Relaxed surfaces of CsAcS2 (R-3m)

Miller indices refer to the conventional cell with roughly a = 4.4 Å, c = 24.2 Å. A slab's termination, or an adsorbate's site, needn't be the most stable one. Unless it was free, the lattice is the bulk crystal's, which may come from another functional.

A (0001) slab (4 Ac, 4 Cs and 8 S atoms), relaxed in r2SCAN+rVV10:
16
Lattice="4.4535 0 0 0 7.7137 0 0 0 32.4944" pbc="T T F"
Cs 0 0.085 8.508
S 2.227 6.496 10.588
S 0 2.498 10.708
Ac 0 5.114 12.134
Ac 2.227 1.291 12.29
S 2.227 3.905 13.751
S 0 7.644 13.808
Cs 2.227 6.396 16.24
Cs 0 2.603 16.254
S 2.227 1.355 18.687
S 0 5.094 18.743
Ac 0 7.708 20.204
Ac 2.227 3.886 20.361
S 2.227 6.502 21.786
S 0 2.503 21.907
Cs 2.227 1.2 23.986

A (0001) slab (2 Ac, 2 Cs and 4 S atoms), relaxed in r2SCAN+rVV10 with the first 3 atoms held:
8
Lattice="4.4535 0 0 -2.2267 3.8568 0 0 0 30.0348" pbc="T T F"
Ac 2.227 1.286 12.219
S 0 0 13.788
Cs 0 2.571 16.247
Cs 0 0 8.269
S 0 2.571 10.523
S 2.227 1.286 18.476
Ac 0 0 20.205
S 0 2.571 21.532

A (10-14) slab (5 Ac, 5 Cs and 10 S atoms), relaxed in r2SCAN+rVV10:
20
Lattice="4.4535 0 0 0 9.5584 0 0 0 29.8635" pbc="T T F"
Cs 2.227 3.308 8.258
S 0 6.121 8.316
Ac 2.227 8.009 8.595
S 0 0.504 8.658
S 2.227 8.205 11.48
Ac 0 0.691 11.646
Cs 0 5.421 11.726
S 2.227 2.684 11.901
S 0 0.699 14.656
Ac 2.227 2.704 14.932
Cs 2.227 7.483 14.932
S 0 4.71 15.208
S 2.227 2.724 17.963
Cs 0 9.546 18.137
Ac 0 4.718 18.217
S 2.227 6.762 18.384
S 0 4.905 21.206
Ac 2.227 6.958 21.268
S 0 8.846 21.547
Cs 2.227 2.1 21.606

A (10-17) slab (12 Ac, 12 Cs and 24 S atoms), relaxed in r2SCAN+rVV10:
48
Lattice="8.907 0 0 -2.2267 12.0791 0 0 0 31.8158" pbc="T T F"
Cs 6.681 11.647 8.163
S -0.065 9.338 9.201
S 4.521 9.336 9.2
Ac 2.225 7.44 9.636
Ac 6.684 7.348 9.752
S 0.038 5.474 9.903
S 4.417 5.5 9.918
Cs 2.275 2.91 10.733
Cs 6.627 2.895 10.713
S -0.001 0.315 11.627
S 4.454 0.317 11.761
Ac 0.015 10.405 11.99
Ac 4.439 10.402 11.989
S 2.225 8.38 12.368
S 6.682 8.384 12.449
Cs 0.025 5.76 13.403
Cs 4.429 5.768 13.413
S 2.232 3.161 14.334
S 6.675 3.159 14.281
Ac 4.455 1.147 14.621
Ac -0.001 1.164 14.576
S -0.016 11.229 14.885
S 4.47 11.226 14.885
Cs 2.224 8.612 15.89
Cs 6.683 8.628 15.925
S 0.016 6.012 16.931
S 4.437 6.014 16.931
Ac 2.228 3.997 17.24
Ac 6.679 4.015 17.195
S -0.005 2.001 17.482
S 4.458 2.002 17.535
Cs -0.025 11.481 18.413
Cs 4.478 11.473 18.403
S 2.225 8.857 19.367
S 6.682 8.861 19.447
Ac -0.015 6.835 19.826
Ac 4.468 6.839 19.827
S 6.679 4.845 20.055
S 2.228 4.847 20.189
Cs -0.049 2.252 21.083
Cs 4.507 2.267 21.103
S 4.49 11.741 21.897
S -0.038 11.766 21.913
Ac 2.223 9.893 22.064
Ac 6.682 9.8 22.18
S 0.065 7.902 22.615
S 4.386 7.904 22.615
Cs 2.226 5.593 23.653

A (10-11) slab (8 Ac, 8 Cs and 16 S atoms), relaxed in r2SCAN+rVV10:
32
Lattice="8.4575 0 0 2.3451 8.5927 0 0 0 31.6146" pbc="T T F"
Cs 2.675 8.535 8.128
S 3.184 1.369 9.155
S 4.36 5.809 9.163
Ac 5.177 3.217 10.182
Ac 6.473 7.453 10.241
S 6.516 0.576 11.024
S 7.577 4.805 11.133
Cs 1.124 2.053 11.915
Cs 2.263 6.25 11.908
S 4.265 3.438 12.92
S 5.459 7.757 12.932
Ac 5.449 0.829 13.884
Ac 6.578 5.121 13.917
S 8.856 6.815 14.909
S 7.667 2.525 14.961
Cs 2.339 3.969 15.814
Cs 3.524 8.28 15.801
S 4.308 1.131 16.654
S 5.464 5.434 16.705
Ac 6.527 2.827 17.731
Ac 7.742 7.128 17.698
S 7.711 0.218 18.695
S 8.862 4.492 18.683
Cs 2.394 1.603 19.7
Cs 3.6 5.999 19.707
S 6.743 7.444 20.481
S 5.46 3.081 20.591
Ac 6.799 0.439 21.433
Ac 7.847 4.796 21.374
S 8.791 2.287 22.459
S 9.96 6.44 22.452
Cs 3.187 3.714 23.487
